Relaxed structures: Cmcm YGe(001) on R-3m Sb2Te3(0001)

4 cells of YGe(001) on 6 of Sb2Te3(0001), with [100] along [1-210]; the film is strained by +4.1% and +0.1% in the plane and −0.6% along its normal. The learned potential PET-MAD placed the film on the substrate, for up to three pairs of terminations. DFT then relaxed up to 6 Å on each side of the interface, with the rest of the substrate held and the rest of the film rigid, and the same atoms of each slab alone.

The interface (24 Ge, 36 Sb, 54 Te and 24 Y atoms), relaxed in r2SCAN+rVV10:
138
Lattice="4.2821 0 0 0 22.2503 0 0 0 53.76" pbc="T T F"
Te 0.005 0 6.512
Te 2.146 3.709 6.512
Te 0.005 7.417 6.512
Te 2.146 11.125 6.512
Te 0.005 14.834 6.512
Te 2.146 18.542 6.512
Sb 2.145 1.239 8.204
Sb 0.004 4.948 8.204
Sb 2.145 8.656 8.204
Sb 0.004 12.364 8.204
Sb 2.145 16.073 8.204
Sb 0.004 19.781 8.204
Te 0.002 2.474 10.176
Te 2.143 6.183 10.176
Te 0.002 9.891 10.176
Te 2.143 13.6 10.176
Te 0.002 17.308 10.176
Te 2.143 21.016 10.176
Sb 0 0 12.143
Sb 2.141 3.708 12.143
Sb 0 7.417 12.143
Sb 2.141 11.125 12.143
Sb 0 14.834 12.143
Sb 2.141 18.542 12.143
Te 2.141 1.236 13.844
Te 0 4.944 13.844
Te 2.141 8.653 13.844
Te 0 12.361 13.844
Te 2.141 16.07 13.844
Te 0 19.778 13.844
Te 0 2.472 16.873
Te 2.141 6.181 16.873
Te 0 9.889 16.873
Te 2.141 13.597 16.873
Te 0 17.306 16.873
Te 2.141 21.014 16.873
Sb 0 0 18.574
Sb 2.141 3.708 18.574
Sb 0 7.417 18.574
Sb 2.141 11.125 18.574
Sb 0 14.834 18.574
Sb 2.141 18.542 18.574
Te 2.141 1.236 20.548
Te 0 4.944 20.548
Te 2.141 8.653 20.548
Te 0 12.361 20.548
Te 2.141 16.07 20.548
Te 0 19.778 20.548
Sb 0 2.472 22.522
Sb 2.141 6.181 22.522
Sb 0 9.889 22.522
Sb 2.141 13.597 22.522
Sb 0 17.306 22.522
Sb 2.141 21.014 22.522
Te 0 0 24.223
Te 2.141 3.708 24.223
Te 0 7.417 24.223
Te 2.141 11.125 24.223
Te 0 14.834 24.223
Te 2.141 18.542 24.223
Te 2.141 1.236 27.252
Te 0 4.944 27.252
Te 2.141 8.653 27.252
Te 0 12.361 27.252
Te 2.141 16.07 27.252
Te 0 19.778 27.252
Sb 0 2.472 28.953
Sb 2.141 6.181 28.953
Sb 0 9.889 28.953
Sb 2.141 13.597 28.953
Sb 0 17.306 28.953
Sb 2.141 21.014 28.953
Te 2.14 11.136 30.841
Te 4.282 14.827 30.884
Te 2.14 18.555 30.873
Te 4.281 0.078 30.976
Te 2.139 3.731 31.102
Te 4.28 7.427 31.262
Sb 2.14 16.075 32.697
Sb 4.279 19.867 32.741
Sb 4.28 12.308 32.818
Sb 4.28 4.84 32.93
Sb 2.138 8.708 33.047
Sb 2.138 1.068 33.245
Te 4.281 17.324 34.366
Te 2.139 13.538 34.498
Te 2.138 20.77 34.637
Te 2.138 6.301 34.818
Te 4.279 10.099 35.077
Te 4.28 2.122 35.238
Y 2.138 0.376 37.146
Y 2.138 11.458 37.082
Y 4.278 5.856 37.157
Ge 2.137 3.721 37.349
Ge 2.138 15 37.316
Y 4.279 17.086 37.39
Ge 4.279 20.416 37.353
Ge 4.278 8.983 37.539
Ge 4.279 11.017 39.165
Y 4.278 14.067 39.238
Y 4.278 2.917 39.273
Ge 2.138 5.394 39.308
Y 2.138 19.662 39.312
Ge 4.279 22.095 39.278
Y 2.137 8.489 39.382
Ge 2.138 16.554 39.382
Y 2.138 0.521 41.298
Ge 2.137 3.567 41.285
Y 4.279 6.051 41.303
Ge 4.278 9.105 41.33
Y 2.138 11.627 41.265
Ge 2.137 14.684 41.29
Y 4.279 17.206 41.326
Ge 4.278 20.272 41.307
Y 4.278 3.043 43.275
Ge 2.138 5.526 43.266
Y 2.137 8.606 43.275
Ge 4.279 11.088 43.266
Y 4.278 14.169 43.275
Ge 2.138 16.651 43.266
Y 2.137 19.731 43.275
Ge 4.279 22.213 43.266
Y 2.139 0.524 45.308
Ge 2.138 3.623 45.258
Y 4.28 6.087 45.308
Ge 4.279 9.186 45.258
Y 2.139 11.65 45.308
Ge 2.138 14.749 45.258
Y 4.28 17.212 45.308
Ge 4.279 20.311 45.258
Y 4.279 3.128 47.212
Y 2.138 8.69 47.212
Y 4.279 14.253 47.212
Y 2.138 19.815 47.212
Ge 2.135 5.218 47.281
Ge 4.277 10.781 47.281
Ge 2.135 16.343 47.281
Ge 4.277 21.906 47.281

The strained slab of Cmcm YGe(001) alone (24 Ge and 24 Y atoms), relaxed in r2SCAN+rVV10:
48
Lattice="4.2821 0 0 0 22.2503 0 0 0 23.04" pbc="T T F"
Ge 2.136 3.898 6.484
Ge 4.277 9.461 6.484
Ge 2.136 15.024 6.484
Ge 4.277 20.586 6.484
Y 2.136 0.413 6.596
Y 4.277 5.975 6.596
Y 2.136 11.538 6.596
Y 4.277 17.101 6.596
Y 4.277 2.993 8.482
Ge 2.136 5.439 8.538
Y 2.135 8.555 8.482
Ge 4.277 11.002 8.537
Y 4.277 14.118 8.482
Ge 2.136 16.564 8.538
Y 2.135 19.681 8.482
Ge 4.277 22.127 8.537
Y 2.136 0.505 10.524
Ge 2.135 3.545 10.523
Y 4.277 6.068 10.524
Ge 4.276 9.107 10.523
Y 2.136 11.63 10.524
Ge 2.135 14.67 10.523
Y 4.277 17.193 10.524
Ge 4.276 20.232 10.523
Y 4.276 2.991 12.494
Ge 2.136 5.473 12.485
Y 2.135 8.553 12.494
Ge 4.277 11.036 12.485
Y 4.276 14.116 12.494
Ge 2.136 16.598 12.485
Y 2.135 19.678 12.494
Ge 4.277 22.161 12.485
Y 2.137 0.472 14.527
Ge 2.135 3.571 14.477
Y 4.278 6.034 14.527
Ge 4.277 9.133 14.477
Y 2.137 11.597 14.527
Ge 2.135 14.696 14.477
Y 4.278 17.159 14.527
Ge 4.277 20.258 14.477
Y 4.277 3.075 16.431
Y 2.136 8.637 16.431
Y 4.277 14.2 16.431
Y 2.136 19.763 16.431
Ge 2.134 5.166 16.5
Ge 4.274 10.728 16.5
Ge 2.134 16.291 16.5
Ge 4.274 21.853 16.5
